Relaxed structures: amorphous SiO2/HfO2 with an oxide layer of 50% Ba and 50% Gd

Each slab has the added oxide between SiO2 below and HfO2 above. Learned potentials melted, quenched and relaxed it. DFT then relaxed only its middle, for up to 12 steps.

A slab (Ba4Gd4Hf24O106Si24), relaxed in r2SCAN:
162
Lattice="10.5 0 0 0 10.5 0 0 0 30" pbc="T T F"
O 8.34 2.939 5.388
O 9.342 5.638 5.627
O 2.795 9.296 5.818
O 4.373 0.968 5.976
O 0.444 3.66 5.986
O 0.24 7.899 5.951
Si 9.357 4.074 6.074
O 2.63 5.498 6.092
O 7.881 7.636 6.348
O 5.598 9.187 6.398
O 5.832 3.13 6.516
Si 9.432 7.019 6.495
Si 4.148 9.952 6.523
O 2.979 3.093 6.593
Si 1.805 4.212 6.718
O 5.072 6.774 6.685
Si 1.552 8.604 6.691
Si 4.413 2.364 6.824
Si 7.42 2.819 6.796
Si 6.339 7.835 6.962
Si 3.541 6.37 7.141
O 8.438 3.956 7.472
O 2.469 7.542 7.555
O 0.802 9.751 7.554
O 7.462 1.465 7.729
O 9.897 6.681 8.035
O 3.784 10.035 8.116
O 1.189 4.68 8.175
O 4.423 2.023 8.412
O 3.766 5.393 8.415
O 6.7 7.83 8.54
Si 0.62 0.262 8.794
O 9.77 1.144 8.78
O 1.883 1.278 8.794
Si 3.447 0.871 8.977
Si 0.252 5.694 9.036
Si 8.202 1.289 9.184
Si 4.499 4.876 9.823
O 5.858 5.759 9.829
Si 5.73 7.389 9.81
O 4.074 7.689 9.822
O 8.212 2.759 9.944
O 9.58 5.076 9.889
O 1.35 6.61 9.878
O 0.481 9.799 10.15
O 7.642 0.314 10.305
O 4.83 3.41 10.353
O 3.9 0.863 10.526
Si 2.799 6.902 10.563
Si 8.777 4.009 10.755
O 3.49 5.467 10.968
O 6.249 7.973 11.201
Si 4.733 2.058 11.302
O 8.853 8.396 11.341
Si 10.046 9.504 11.469
O 6.177 1.63 11.777
O 7.641 4.601 11.753
O 9.956 3.626 11.854
O 9.418 0.391 12.03
Si 7.637 0.788 12.033
O 2.563 7.574 12.024
Si 7.464 8.373 12.238
O 3.825 2.421 12.559
O 0.365 6.178 12.571
O 0.46 8.887 12.717
O 7.17 9.89 12.762
Si 0.297 4.58 12.902
O 1.768 4.005 12.952
Si 1.259 7.481 13.049
O 8.035 1.89 13.309
Hf 8.053 3.834 13.52
Ba 4.857 6.415 13.513
O 7.351 7.402 13.492
Si 2.931 3.1 13.703
O 9.886 4.342 14.233
O 3.794 4.251 14.453
Ba 10.407 0.691 14.581
O 2.179 2.048 14.634
O 1.75 7.306 14.557
O 6.77 4.623 14.682
O 2.042 10.063 15.901
Ba 7.988 7.658 16.052
Gd 5.246 4.108 16.159
Ba 1.6 4.739 16.253
O 4.453 6.065 16.648
O 3.913 2.423 16.683
O 10.118 6.371 16.745
Gd 1.338 8.175 16.678
O 9.938 9.28 16.745
Hf 2.245 1.262 16.796
O 0.653 2.494 16.755
O 5.843 4.424 18.337
O 0.799 0.531 18.415
O 8.494 4.445 18.469
O 5.78 7.897 18.519
O 3.187 8.036 18.473
O 3.275 0.628 18.569
O 5.917 0.601 18.562
O 8.627 0.734 18.621
O 3.274 4.423 18.593
O 8.464 7.872 18.603
Gd 9.907 2.602 18.659
Hf 4.591 6.109 18.676
Hf 9.666 6.114 18.668
Gd 4.656 2.48 18.844
O 0.562 7.691 18.903
Hf 9.839 9.605 18.862
Hf 4.731 9.564 19.032
O 0.635 4.854 19.066
Hf 7.291 0.827 20.135
Hf 7.251 4.32 20.092
Hf 1.938 0.775 20.154
O 0.952 2.521 20.185
Hf 2.124 4.204 20.191
O 6.038 6.057 20.237
Hf 7.175 7.806 20.169
Hf 2.07 8.001 20.181
O 6.231 2.592 20.318
O 3.111 6.166 20.507
O 6.072 9.535 20.511
O 0.806 9.619 20.453
O 3.36 2.54 20.639
O 8.644 2.615 20.606
O 8.636 6.114 20.576
O 3.384 9.573 20.621
O 8.603 9.551 20.586
O 2.203 0.842 22.263
O 7.454 0.841 22.253
O 2.203 4.341 22.262
O 7.455 4.34 22.253
O 2.204 7.84 22.264
O 7.455 7.84 22.253
O 4.729 0.836 22.458
O 9.98 0.836 22.454
O 4.729 4.336 22.458
O 9.982 4.337 22.453
O 4.729 7.835 22.456
O 9.982 7.838 22.451
Hf 3.616 2.587 22.75
Hf 8.868 2.587 22.738
Hf 3.616 6.086 22.749
Hf 8.868 6.087 22.737
Hf 3.617 9.586 22.748
Hf 8.868 9.586 22.737
Hf 0.951 0.835 23.846
Hf 6.205 0.835 23.84
Hf 0.951 4.336 23.846
Hf 6.205 4.335 23.84
Hf 0.95 7.836 23.845
Hf 6.205 7.835 23.839
O 2.245 2.589 24.222
O 7.498 2.589 24.21
O 2.245 6.086 24.221
O 7.498 6.088 24.208
O 2.246 9.588 24.219
O 7.497 9.588 24.207
O 5.058 2.585 24.271
O 10.304 2.586 24.266
O 5.058 6.086 24.27
O 10.304 6.087 24.267
O 5.057 9.585 24.271
O 10.303 9.585 24.267

A slab (Ba4Gd4Hf24O106Si24), relaxed in r2SCAN:
162
Lattice="10.5 0 0 0 10.5 0 0 0 29" pbc="T T F"
O 6.88 1.986 5.029
O 9.453 3.037 5.019
O 0.9 5.006 5.123
O 8.8 5.603 5.244
O 7.811 8.13 5.265
O 8.746 0.333 5.402
O 3.539 5.602 5.421
O 6.226 5.941 5.523
Si 8.409 1.913 5.605
Si 9.922 4.499 5.639
O 1.839 7.519 5.633
O 4.389 0.881 5.682
O 4.967 3.49 5.728
Si 2.026 5.938 5.886
Si 7.684 6.596 5.866
O 2.057 10.131 5.934
Si 5.539 1.998 5.952
Si 4.941 5.082 6.039
O 10.185 8.838 5.952
Si 8.664 9.329 6.013
Si 1.22 8.806 6.376
Si 3.386 0.126 6.723
O 8.416 2.32 7.177
O 10.035 4.465 7.268
O 3.985 9.291 7.409
O 5.978 1.661 7.498
O 1.813 5.718 7.487
O 7.998 6.759 7.48
O 8.048 9.364 7.533
O 4.933 5.23 7.643
O 3.024 1.074 7.967
O 1.264 8.725 7.998
O 1.68 3.224 8.065
Si 0.859 4.606 8.182
O 5.887 7.891 8.192
Si 7.259 2.281 8.292
Si 7.469 8.053 8.332
Si 4.512 8.521 8.71
Si 2.788 2.373 8.864
O 6.798 3.735 8.873
Si 5.285 4.364 8.95
O 4.172 3.189 9.155
O 3.725 7.194 9.209
O 7.686 1.31 9.483
Si 0.885 8.772 9.582
O 0.551 5.083 9.689
O 9.803 8.521 9.711
O 7.498 8.041 9.956
O 4.597 9.498 9.988
O 5.333 5.328 10.249
O 2.207 2.019 10.328
O 1.193 10.178 10.309
O 1.481 7.544 10.455
O 10.025 1.719 10.564
Si 4.158 6.43 10.575
Si 8.477 1.202 10.91
Si 1.315 5.971 10.891
Si 8.689 8.607 10.896
Si 0.991 1.131 11.032
O 2.893 5.519 11.043
Ba 8.789 4.536 11.446
O 8.612 10.143 11.384
Si 4.662 9.17 11.639
O 4.676 7.473 11.696
O 7.827 2.154 11.988
O 8.87 7.588 12.121
O 0.495 5.716 12.189
O 5.857 10.037 12.22
O 3.299 9.637 12.341
Ba 4.123 1.597 12.374
O 1.196 1.357 12.595
O 8.594 5.553 13.782
Si 8.726 7.22 13.751
Ba 2.199 7.731 13.809
O 7.266 7.771 14.16
Ba 7.204 0.517 14.289
O 10.011 7.718 14.569
Gd 0.357 1.879 14.658
O 8.516 3.019 14.795
O 0.235 4.277 14.848
O 4.576 1.718 14.871
Si 9.096 4.492 14.979
O 9.544 0.315 15.112
O 1.799 9.782 15.276
O 4.644 9.064 15.48
O 2.625 5.438 15.593
Hf 3.435 0.252 15.803
Hf 6.097 7.778 15.8
O 2.13 2.014 15.993
Gd 4.297 4.004 15.974
O 5.779 5.798 15.954
Gd 10.308 9.225 16.295
O 9.047 5.299 16.387
O 7.61 9.052 16.405
Hf 0.926 5.276 16.525
O 0.701 7.047 17.448
O 3.364 0.493 17.739
O 0.605 0.486 17.771
O 5.83 3.608 17.788
O 3.282 3.672 17.825
O 0.671 3.779 17.819
O 5.969 0.353 17.948
Gd 7.302 5.403 17.933
O 6.186 7.55 17.947
Hf 2.024 2.069 18.108
Hf 7.036 2.062 18.421
Hf 7.351 9.333 18.355
O 8.43 3.421 18.636
O 9.296 8.793 18.597
O 8.359 0.609 18.919
O 9.089 5.873 19.215
O 3.67 5.748 19.346
Hf 0.054 7.25 19.361
Hf 10.24 0.139 19.469
Hf 4.5 0.233 19.47
Hf 4.496 3.939 19.472
Hf 10.103 4.061 19.52
O 3.714 8.936 19.451
Hf 4.811 7.306 19.556
O 3.437 2.032 19.707
O 0.618 2.079 19.865
O 6.114 5.484 19.932
O 6.025 2.101 20.021
O 0.946 5.535 20.016
O 0.857 9.047 20.029
O 6.215 9.113 20.022
O 4.908 0.316 21.617
O 10.157 0.314 21.613
O 4.907 3.814 21.618
O 10.156 3.809 21.609
O 4.907 7.314 21.616
O 10.154 7.312 21.61
O 2.187 0.312 21.808
O 7.437 0.318 21.812
O 2.187 3.815 21.805
O 7.435 3.816 21.811
O 2.186 7.313 21.809
O 7.436 7.317 21.817
Hf 1.072 2.063 22.09
Hf 6.321 2.067 22.101
Hf 1.074 5.562 22.091
Hf 6.324 5.566 22.102
Hf 1.074 9.063 22.093
Hf 6.324 9.067 22.099
Hf 3.659 0.313 23.2
Hf 8.911 0.316 23.2
Hf 3.657 3.813 23.2
Hf 8.911 3.813 23.198
Hf 3.66 7.312 23.201
Hf 8.914 7.314 23.201
O 2.514 2.066 23.616
O 4.957 2.063 23.577
O 7.766 2.067 23.625
O 10.209 2.064 23.57
O 2.515 5.563 23.622
O 4.958 5.565 23.576
O 7.768 5.564 23.627
O 10.209 5.561 23.566
O 2.515 9.064 23.623
O 4.958 9.063 23.573
O 7.768 9.07 23.627
O 10.21 9.059 23.569

A slab (Ba4Gd4Hf24O106Si24), relaxed in r2SCAN:
162
Lattice="10.5 0 0 0 10.5 0 0 0 30" pbc="T T F"
O 8.882 0.385 5.214
O 0.942 1.291 5.308
O 3.593 0.827 5.441
O 0.524 9.231 5.437
O 6.196 0.616 5.527
O 0.556 6.672 5.669
Si 10.387 0.167 5.794
O 2.601 3.229 5.95
O 7.774 2.646 6.007
Si 7.65 1.052 6.06
Si 2.325 1.642 6.051
O 9.667 4.363 6.166
O 2.803 8.039 6.173
Si 1.197 8.036 6.29
Si 4.857 0.524 6.425
O 7.023 5.058 6.43
O 5.389 7.23 6.356
Si 0.125 5.529 6.735
Si 8.195 3.984 6.787
O 4.294 5.002 6.761
Si 5.708 5.776 7.018
Si 4.173 8.086 7.034
O 4.696 9.592 7.126
Si 2.924 4.26 7.165
O 10.269 0.291 7.405
O 1.544 5.079 7.395
O 7.701 0.554 7.612
O 2.305 1.253 7.654
O 4.858 1.587 7.683
O 9.619 6.216 7.829
O 0.794 8.129 7.887
O 8.791 8.791 8.309
Si 8.999 10.402 8.315
O 8.339 3.732 8.383
O 3.883 7.493 8.528
Si 3.509 1.893 8.56
O 3.242 3.494 8.57
O 5.988 5.991 8.606
Si 9.894 7.629 8.565
Si 5.081 6.965 9.567
O 8.98 0.323 9.846
Si 8.739 3.508 9.912
O 3.478 1.532 10.11
O 10.193 7.274 10.131
O 6.008 8.219 10.107
O 10.156 2.804 10.273
O 7.594 2.476 10.457
O 8.871 4.985 10.601
O 4.29 6.278 10.765
O 2.98 9.552 10.847
Si 8.059 1.009 11.008
O 1.104 0.877 11.054
Si 10.112 5.919 11.13
Gd 2.404 7.496 11.111
Si 2.697 0.56 11.223
O 1.148 5.437 11.205
O 6.832 0.014 11.351
Si 6.482 8.928 11.497
Si 0.035 1.935 11.65
Gd 2.521 3.691 11.976
O 7.821 8.139 11.969
O 9.158 1.236 12.191
O 3.185 1.317 12.57
O 9.612 6.427 12.572
O 5.396 8.713 12.646
Ba 6.379 5.568 12.694
O 0.673 2.893 12.769
O 6.942 3.316 13.068
O 2.849 7.801 13.098
Si 8.959 7.826 13.143
O 10.091 8.99 13.116
O 3.736 4.645 13.322
Si 4.246 8.272 13.751
O 1.412 0.073 14.412
O 5.2 1.818 14.478
Si 6.384 2.963 14.492
O 4.875 6.989 14.541
O 8.28 7.498 14.558
Si 0.221 9.512 14.572
Hf 3.333 0.969 14.653
O 4.119 9.536 14.724
O 5.761 4.335 15.225
Hf 3.932 5.285 15.206
O 0.617 8.16 15.385
O 9.458 10.098 15.442
O 2.363 2.291 15.644
O 7.455 2.502 15.605
Ba 6.864 10.439 15.585
Ba 10.29 2.193 15.677
O 2.05 5.464 15.651
Gd 9.35 7.686 16.531
O 3.967 0.713 16.865
Ba 2.549 8.893 16.99
O 3.722 4.041 17.143
O 4.048 6.548 17.207
Gd 5.918 3.542 17.523
O 7.316 8.549 17.511
Hf 2.252 5.426 17.648
Hf 2.683 2.175 17.693
O 1.21 0.625 17.81
O 6.911 5.561 17.796
O 0.862 6.967 17.815
O 6.719 1.455 17.935
O 1.136 3.688 17.89
Hf 5.754 7.314 18.012
O 4.766 9.002 18.392
Hf 5.1 0.454 18.686
O 9.04 0.115 18.779
O 8.949 3.573 18.765
O 4.339 2.248 18.89
O 9.006 7.152 18.89
Hf 8.06 1.868 19.533
Hf 8.063 5.31 19.502
Hf 8.12 8.944 19.53
Hf 0.576 0.198 19.664
O 2.107 5.525 19.711
O 1.947 8.953 19.674
O 1.968 2.007 19.76
Hf 0.436 3.584 19.817
O 6.64 3.676 19.844
Hf 0.487 7.179 19.795
O 6.515 7.2 19.847
O 6.682 0.064 19.956
O 9.999 1.872 20.33
O 10.035 5.367 20.256
O 10.025 8.947 20.29
O 4.122 0.209 20.761
O 4.036 7.208 21.027
O 4.027 3.735 21.111
O 7.48 1.907 21.5
Hf 3.062 1.985 21.536
O 7.492 5.463 21.477
Hf 3.012 8.941 21.488
O 7.524 8.857 21.494
O 1.628 0.202 21.591
O 1.549 3.706 21.601
Hf 3.078 5.473 21.575
O 1.572 7.219 21.611
Hf 5.983 0.198 21.863
Hf 5.983 3.697 21.86
Hf 5.983 7.201 21.86
O 9.567 0.192 22.528
O 5.093 1.948 22.485
O 9.568 3.688 22.517
O 5.095 5.449 22.478
O 9.568 7.194 22.519
O 5.093 8.948 22.487
Hf 8.505 1.946 23.233
Hf 8.507 5.447 23.22
Hf 8.505 8.947 23.229
O 2.146 1.944 23.406
O 2.147 5.448 23.405
O 2.149 8.947 23.416
Hf 0.82 0.192 23.458
Hf 0.819 3.693 23.453
Hf 0.82 7.195 23.455
O 7.288 0.192 23.586
O 7.291 3.696 23.579
O 7.289 7.191 23.575
O 10.28 1.947 24.302
O 10.28 5.442 24.293
O 10.279 8.941 24.3

A slab (Ba4Gd4Hf24O106Si24), relaxed in r2SCAN:
162
Lattice="10.5 0 0 0 10.5 0 0 0 30" pbc="T T F"
O 8.595 2.858 5.446
O 0.786 3.398 5.622
O 10.207 0.818 5.71
O 5.875 2.416 5.767
O 2.65 5.409 5.784
O 3.262 2.797 5.92
Si 10.053 2.413 6.048
O 3.583 8.041 5.994
O 1.741 9.798 5.986
O 4.184 0.282 6.206
Si 7.246 3.088 6.347
Si 2.167 3.931 6.325
O 9.866 8.601 6.404
Si 4.482 1.883 6.451
Si 0.245 10.005 6.52
O 7.181 4.684 6.629
O 5.073 6.066 6.558
Si 3.532 6.531 6.598
O 7.477 7.368 6.596
Si 3.209 9.513 6.581
Si 6.567 6.095 7.132
Si 8.673 8.107 7.428
O 10.048 2.59 7.658
O 7.49 2.323 7.756
O 4.572 2.184 8.04
O 2.063 4.099 7.959
O 2.935 6.519 8.118
O 0.291 10.341 8.11
O 3.147 9.309 8.184
O 8.343 9.506 8.223
Si 8.811 2.454 8.678
O 8.938 7.068 8.697
O 6.499 6.269 8.753
Si 2.335 5.307 9.03
Si 9.527 10.202 9.12
O 9.104 1.181 9.588
Si 5.14 2.008 9.556
O 8.523 3.701 9.615
Si 7.685 6.735 9.749
Si 3.439 9.884 9.73
O 5.797 3.521 9.886
O 1.011 5.702 9.855
O 3.836 1.022 9.998
O 3.457 4.829 10.092
O 4.692 8.995 10.245
O 6.31 1.168 10.372
O 7.089 8.022 10.5
O 9.72 9.447 10.531
Si 7.236 3.988 10.569
O 2.184 9.697 10.694
O 7.628 5.545 10.893
Si 5.61 8.092 11.206
O 4.958 6.624 11.44
Si 0.904 5.629 11.517
Si 3.838 5.422 11.596
Si 6.922 1.495 11.862
Ba 1.745 1.89 11.85
O 7.359 3.084 11.915
O 0.598 4.164 12.025
O 2.44 6.256 11.956
O 8.263 0.643 12.082
O 0.022 6.848 12.098
Si 9.27 9.88 12.056
Gd 1.553 8.469 12.397
O 4.124 4.227 12.577
O 5.895 8.838 12.614
O 8.536 8.643 12.786
O 0.128 10.232 12.832
O 5.857 1.21 13.037
Si 7.163 8.704 13.646
O 2.552 0.676 13.957
Ba 8.972 5.495 13.951
O 2.765 8.515 14.229
O 7.062 7.376 14.5
Si 6.06 0.717 14.61
O 7.244 10.075 14.57
Si 3.167 9.987 14.844
Ba 3.7 3.174 14.933
O 4.776 10.318 15.065
O 0.468 5.688 15.282
O 6.295 2.063 15.445
Ba 0.018 0.671 15.519
O 1.188 2.831 15.481
O 10.205 8.558 16.087
Gd 1.649 7.214 16.199
O 9.006 3.719 16.388
O 5.999 5.128 16.387
O 2.555 9.9 16.358
O 2.841 4.916 16.577
Gd 6.346 7.528 16.59
Hf 0.561 4.211 16.686
Hf 7.132 3.289 17.009
O 3.988 7.437 17.075
O 8.308 6.657 17.415
Hf 4.399 5.316 17.648
O 7.535 9.127 17.633
Hf 9.435 8.334 17.842
O 7.403 1.485 17.862
O 0.858 6.007 18.011
O 5.221 3.408 18.067
Hf 3.197 9.152 18.16
O 1.125 8.485 18.288
O 1.194 3.251 18.404
O 5.003 10.08 18.633
O 6.027 6.672 18.678
O 7.567 4.052 18.9
Hf 7.093 0.015 18.999
Hf 7.858 5.94 19.24
O 9.313 10.13 19.202
O 2.329 0.071 19.304
O 4.088 5.13 19.683
O 9.489 7.103 19.659
Hf 1.023 6.954 19.786
O 3.322 7.835 19.764
Hf 2.005 3.441 20.097
Hf 5.586 3.532 20.051
O 3.791 2.563 20.22
Hf 0.516 10.459 20.215
Hf 5.033 7.075 20.407
Gd 4.18 0.467 20.531
O 6.293 1.59 20.521
O 6.236 8.688 20.709
O 1.417 5.245 20.773
O 6.467 5.377 20.809
O 1.143 1.781 20.853
O 1.083 8.738 20.888
O 5.171 0.003 22.44
O 10.421 0.008 22.434
O 5.167 3.506 22.438
O 10.416 3.508 22.435
O 5.17 7.006 22.441
O 10.419 7 22.437
O 2.447 0.001 22.636
O 7.699 0.003 22.627
O 2.445 3.503 22.64
O 7.694 3.502 22.628
O 2.447 6.996 22.639
O 7.696 7.003 22.628
Hf 1.332 1.752 22.922
Hf 6.581 1.752 22.919
Hf 1.33 5.249 22.927
Hf 6.58 5.252 22.917
Hf 1.334 8.75 22.921
Hf 6.58 8.753 22.922
Hf 3.918 0 24.025
Hf 9.168 0.003 24.017
Hf 3.919 3.5 24.026
Hf 9.165 3.502 24.019
Hf 3.918 6.999 24.027
Hf 9.165 7.001 24.02
O 5.211 1.751 24.391
O 8.018 1.752 24.445
O 10.459 1.754 24.39
O 5.214 5.252 24.394
O 8.018 5.253 24.443
O 10.46 5.251 24.399
O 5.211 8.755 24.397
O 8.019 8.753 24.445
O 10.46 8.755 24.388
O 2.769 1.751 24.452
O 2.771 5.249 24.458
O 2.769 8.748 24.45

A slab (Ba4Gd4Hf24O106Si24), relaxed in r2SCAN:
162
Lattice="10.5 0 0 0 10.5 0 0 0 29" pbc="T T F"
O 2.804 2.815 5.025
O 8.186 3.61 5.006
O 4.209 0.537 5.236
O 5.684 2.677 5.172
O 0.268 4.088 5.346
O 9.304 6.249 5.263
O 7.726 0.898 5.39
O 0.856 7.983 5.447
Si 4.201 2.12 5.598
Si 7.235 2.443 5.681
Si 9.264 4.665 5.679
O 8.827 8.846 5.689
O 6.186 9.282 5.668
O 3.549 8.567 5.755
Si 1.425 3.113 5.916
Si 9.853 7.605 5.999
Si 4.667 9.713 6.056
Si 7.643 9.903 6.082
O 0.707 1.694 6.31
Si 2.077 8.446 6.431
O 1.689 9.894 7.036
O 4.124 2.274 7.204
O 8.797 4.752 7.234
O 7.365 2.613 7.303
O 1.978 3.761 7.302
Si 0.971 0.713 7.593
O 10.065 7.369 7.625
O 4.688 10.034 7.645
O 2.145 7.383 7.664
O 7.71 10.076 7.692
Si 2.926 2.761 8.171
Si 7.881 3.848 8.221
O 10.11 0.345 8.356
O 1.993 1.491 8.6
Si 0.854 7.152 8.628
Si 8.609 0.871 8.67
O 8.786 2.544 8.975
O 6.894 4.705 9.075
Si 4.559 9.881 9.273
O 3.775 3.26 9.488
O 0.817 5.75 9.455
O 0.996 8.299 9.774
O 3.67 8.603 9.76
O 3.829 0.662 9.915
O 5.945 9.786 10.114
O 8.205 0.378 10.157
Ba 5.386 6.088 10.354
Si 4.35 2.066 10.476
O 5.957 1.919 10.609
Si 2.34 8.333 10.724
Si 6.776 0.489 10.925
Si 1.402 5.601 10.982
O 2.657 6.695 11.052
O 1.799 4.062 11.226
O 3.713 2.329 11.94
O 2.048 9.255 11.959
O 0.449 6.136 12.159
O 7.069 0.373 12.465
Si 2.448 3.273 12.522
O 6.119 5.339 12.653
O 8.534 6.566 12.74
Ba 8.883 9.271 13.064
O 1.458 2.157 13.172
O 9.552 4.111 13.237
O 6.437 7.891 13.235
Si 9.835 5.681 13.28
Si 7.04 6.373 13.442
O 4.486 9.668 13.395
O 3.124 4.334 13.48
Gd 2.613 0.078 13.699
Ba 5.683 3.111 13.911
Si 5.54 8.86 14.266
Gd 10.385 2.78 14.687
O 10.343 6.193 14.729
Ba 2.684 6.469 14.769
O 7.359 6.025 14.977
O 1.534 9.203 15.049
O 6.639 9.768 15.032
O 3.531 1.5 15.272
O 9.846 0.663 15.411
O 4.799 7.908 15.373
O 7.732 2.714 15.61
O 9.155 8.389 15.697
O 1.722 3.422 15.897
Si 3.214 2.765 16.207
O 4.453 3.83 16.171
Gd 7.66 0.545 16.341
Hf 0.109 9.559 16.287
O 9.674 4.237 16.372
Hf 8.728 6.532 16.383
Si 8.23 3.624 16.864
O 7.507 4.921 17.445
O 2.806 5.367 17.441
Hf 0.981 4.699 17.492
Gd 5.345 8.199 17.528
O 10.381 6.446 17.75
O 7.619 7.454 17.776
O 3.228 2.342 17.864
O 6.302 10.219 17.91
O 1.011 10.333 17.93
O 8.464 2.482 18.05
O 8.948 10.164 17.967
O 5.794 2.628 18.184
O 0.661 2.816 18.235
Hf 4.646 4.479 18.237
O 5.312 6.28 18.442
O 3.746 9.611 18.531
Hf 4.79 0.927 18.666
Hf 10.107 1.202 18.711
O 1.113 4.831 19.546
Hf 7.173 6.314 19.537
Hf 7.567 9.658 19.611
Hf 2.074 9.896 19.615
Hf 7.17 2.709 19.725
Hf 2.131 2.871 19.721
Hf 0.071 6.55 19.801
O 1.319 8.116 19.813
O 6.306 4.484 19.872
O 6.282 8.217 19.871
O 3.655 4.163 19.962
O 6.208 0.953 20.084
O 0.964 1.102 20.143
O 8.925 5.148 20.059
O 8.95 8.013 20.14
O 8.737 1.128 20.18
O 3.464 1.171 20.159
O 2.356 2.875 21.77
O 7.606 2.883 21.773
O 2.361 6.381 21.769
O 7.609 6.379 21.775
O 2.359 9.886 21.773
O 7.61 9.88 21.774
O 4.884 2.878 21.967
O 10.134 2.88 21.969
O 4.887 6.381 21.971
O 10.137 6.379 21.963
O 4.889 9.88 21.964
O 10.136 9.879 21.971
Hf 3.77 1.128 22.257
Hf 9.022 1.129 22.257
Hf 3.774 4.629 22.253
Hf 9.02 4.63 22.258
Hf 3.775 8.131 22.255
Hf 9.023 8.129 22.258
Hf 1.108 2.878 23.357
Hf 6.355 2.878 23.357
Hf 1.109 6.378 23.352
Hf 6.359 6.379 23.36
Hf 1.109 9.879 23.359
Hf 6.358 9.879 23.357
O 2.401 1.131 23.733
O 7.65 1.132 23.728
O 2.403 4.628 23.723
O 7.652 4.631 23.733
O 2.403 8.131 23.725
O 7.653 8.129 23.731
O 5.209 1.129 23.784
O 10.46 1.13 23.785
O 5.21 4.629 23.782
O 10.462 4.632 23.783
O 5.211 8.133 23.785
O 10.462 8.127 23.784

A slab (Ba4Gd4Hf24O106Si24), relaxed in r2SCAN:
162
Lattice="10.5 0 0 0 10.5 0 0 0 29" pbc="T T F"
O 7.322 1.73 5.099
O 6.641 9.567 5.178
O 9.236 10.458 5.207
O 0.609 8.67 5.324
O 7.77 4.581 5.417
O 7.495 7.1 5.365
O 1.306 0.767 5.567
O 10.034 6.24 5.63
Si 7.697 0.242 5.651
O 2.22 6.694 5.824
O 4.83 7.526 5.766
Si 6.352 8.117 5.91
Si 0.179 10.134 5.862
O 3.028 2.708 6.037
Si 7.357 3.101 6.005
Si 8.454 5.959 6.007
O 4.219 4.967 6.127
Si 0.727 7.261 6.124
Si 3.73 6.478 6.391
O 5.844 3.1 6.622
Si 1.938 1.7 6.739
Si 4.263 3.494 6.793
O 8.655 2.882 6.934
O 7.672 0.173 7.285
O 0.671 2.4 7.54
O 6.643 8.289 7.493
O 0.143 10.117 7.492
O 8.443 6.073 7.64
O 0.541 7.594 7.725
O 2.887 0.908 7.826
O 3.634 6.554 7.988
Si 9.725 2.888 8.121
Si 7.491 9.409 8.294
O 3.903 3.24 8.386
Si 0.024 8.908 8.573
O 10.012 4.357 8.756
O 8.926 8.83 8.781
Si 3.68 1.76 8.977
O 5.081 1.006 9.094
Si 8.885 5.481 9.078
O 9.322 2.021 9.508
Si 3.765 6.294 9.574
O 7.54 4.838 9.725
O 6.811 9.757 9.702
O 5.343 6.245 9.86
O 0.918 9.198 9.855
O 9.612 6.53 10.062
O 3.089 7.607 10.228
Si 6.071 0.558 10.264
O 3.078 5.005 10.35
O 3.154 2.219 10.453
O 7.055 1.723 10.738
Si 6.285 5.207 10.709
Si 1.899 8.441 10.891
Si 8.629 2.027 11.014
O 5.353 3.86 10.952
Si 3.725 3.669 11.117
O 5.225 0.062 11.522
Si 9.831 7.039 11.594
O 2.652 9.627 11.704
O 8.776 3.452 11.786
O 0.947 7.452 11.758
O 6.735 5.924 12.044
O 8.866 8.209 11.995
O 9.099 0.904 12.101
Si 4.127 9.834 12.425
O 9.773 5.76 12.6
O 3.332 3.537 12.654
Gd 6.968 7.896 12.969
O 4.678 8.431 13.037
Si 9.156 4.324 13.131
Ba 1.428 1.34 13.248
Ba 1.947 5.454 13.58
O 3.83 0.203 13.727
Si 8.791 0.401 13.733
O 10.454 3.709 13.89
O 7.403 10.012 13.952
O 10.146 10.162 14.127
Ba 5.861 2.583 14.202
O 7.95 4.527 14.177
O 8.485 1.737 14.608
O 2.384 7.5 14.77
Hf 3.667 8.86 14.962
O 7.235 7.53 15.091
O 1.234 2.09 15.66
O 5.538 4.67 15.672
O 2.369 10.055 15.736
Hf 7.203 5.678 15.845
Gd 9.775 2.989 15.953
O 5.683 0.799 16.093
Ba 0.157 8.486 16.132
Hf 6.818 9.62 16.079
O 5.02 8.536 16.355
O 9.064 5.07 16.579
Hf 2.09 0.992 16.999
O 8.514 9.663 16.972
O 6.543 6.164 17.673
O 6.33 2.892 17.855
O 0.455 3.478 17.945
Gd 4.802 4.65 17.936
O 1.086 6.572 17.935
O 0.788 10.359 17.905
O 3.336 2.382 18.016
Hf 5.207 1.197 18.086
O 3.869 6.705 18.117
O 6.282 9.908 18.164
O 3.576 10.3 18.277
Hf 10.004 5.428 18.378
Hf 4.716 8.458 18.497
O 8.906 7.134 18.821
O 8.604 1.406 19.188
Gd 8.401 9.766 19.214
O 8.483 4.583 19.434
Hf 1.772 3.226 19.452
O 3.148 4.672 19.473
Hf 2.308 6.515 19.491
Hf 7.394 2.871 19.585
Hf 7.251 6.303 19.56
Hf 1.84 9.878 19.617
O 6.088 8.011 19.911
O 3.207 8.355 19.852
O 1.266 1.333 20.006
O 5.824 1.477 19.99
O 5.961 4.737 19.977
O 0.711 4.944 20.04
O 0.562 8.466 20.042
O 7.208 3.056 21.644
O 1.961 6.557 21.65
O 7.209 6.553 21.642
O 7.21 10.054 21.644
O 1.959 3.052 21.651
O 1.961 10.053 21.654
O 4.678 3.054 21.836
O 9.933 3.056 21.844
O 4.683 6.555 21.844
O 9.931 6.558 21.839
O 4.682 10.057 21.837
O 9.935 10.054 21.844
Hf 0.55 1.306 22.136
Hf 5.798 1.306 22.123
Hf 0.546 4.808 22.129
Hf 5.796 4.804 22.126
Hf 0.55 8.305 22.135
Hf 5.799 8.306 22.124
Hf 3.212 3.053 23.234
Hf 8.459 3.054 23.23
Hf 3.212 6.554 23.234
Hf 8.459 6.554 23.229
Hf 3.217 10.054 23.235
Hf 8.462 10.053 23.23
O 1.918 1.306 23.612
O 7.166 1.307 23.597
O 1.914 4.809 23.602
O 7.162 4.805 23.601
O 1.92 8.304 23.609
O 7.167 8.306 23.598
O 4.362 1.305 23.653
O 9.607 1.304 23.657
O 4.357 4.801 23.654
O 9.604 4.807 23.653
O 4.363 8.308 23.653
O 9.608 8.303 23.657
